Relaxed structures: Mg2TaN3

In Mg2TaN3, a fraction x of the Ta atoms was replaced by Nb. Every composition used one cell of 12 atoms with 2 of these sites, and the atoms and the lattice relaxed.

Mg2TaN3 (C2/c), relaxed in LDA (SIESTA):
{"group": "C2/c", "cell": {"a": 9.4, "b": 6.124, "c": 5.644, "beta": 117.35}, "sites": [["Mg", "8f", 0.1643, 0.0803, 0.5757], ["N", "4e", 0, 0.0989, 0.75], ["N", "8f", 0.1558, 0.4311, 0.5752], ["Ta", "4e", 0, 0.4115, 0.75]]}

Mg4TaNbN6 (C2), relaxed in HSE06 (our DFT code):
{"group": "C2", "cell": {"a": 9.462, "b": 6.147, "c": 5.678, "beta": 117.58}, "sites": [["Mg", "4c", 0.1642, 0.9199, 0.8266], ["Mg", "4c", 0.1651, 0.0805, 0.3259], ["N", "2a", 0, 0.9007, 0], ["N", "2b", 0, 0.1015, 0.5], ["N", "4c", 0.1547, 0.5684, 0.8241], ["N", "4c", 0.1561, 0.4311, 0.3239], ["Nb", "2b", 0, 0.4097, 0.5], ["Ta", "2a", 0, 0.5886, 0]]}

Mg4TaNbN6 (C2), relaxed in PBEsol (our DFT code):
{"group": "C2", "cell": {"a": 9.446, "b": 6.148, "c": 5.679, "beta": 117.44}, "sites": [["Mg", "4c", 0.1643, 0.92, 0.8269], ["Mg", "4c", 0.165, 0.0803, 0.3263], ["N", "2a", 0, 0.9013, 0], ["N", "2b", 0, 0.1, 0.5], ["N", "4c", 0.1554, 0.569, 0.8246], ["N", "4c", 0.1566, 0.4309, 0.3238], ["Nb", "2b", 0, 0.4105, 0.5], ["Ta", "2a", 0, 0.588, 0]]}

Mg4TaNbN6 (C2), relaxed in LDA (SIESTA):
{"group": "C2", "cell": {"a": 9.408, "b": 6.126, "c": 5.653, "beta": 117.5}, "sites": [["Mg", "4c", 0.1643, 0.9195, 0.8267], ["Mg", "4c", 0.1649, 0.0807, 0.3259], ["N", "2a", 0, 0.9014, 0], ["N", "2b", 0, 0.0986, 0.5], ["N", "4c", 0.1557, 0.5696, 0.8258], ["N", "4c", 0.1565, 0.4308, 0.324], ["Nb", "2b", 0, 0.4107, 0.5], ["Ta", "2a", 0, 0.5881, 0]]}

Mg2NbN3 (C2/c), relaxed in HSE06 (our DFT code):
{"group": "C2/c", "cell": {"a": 9.468, "b": 6.139, "c": 5.683, "beta": 117.78}, "sites": [["Mg", "8f", 0.165, 0.0807, 0.5769], ["N", "4e", 0, 0.1009, 0.75], ["N", "8f", 0.1554, 0.4312, 0.5731], ["Nb", "4e", 0, 0.4105, 0.75]]}

Mg2NbN3 (C2/c), relaxed in LDA (SIESTA):
{"group": "C2/c", "cell": {"a": 9.416, "b": 6.129, "c": 5.663, "beta": 117.67}, "sites": [["Mg", "8f", 0.1648, 0.0809, 0.5769], ["N", "4e", 0, 0.0984, 0.75], ["N", "8f", 0.1564, 0.4301, 0.5745], ["Nb", "4e", 0, 0.4112, 0.75]]}
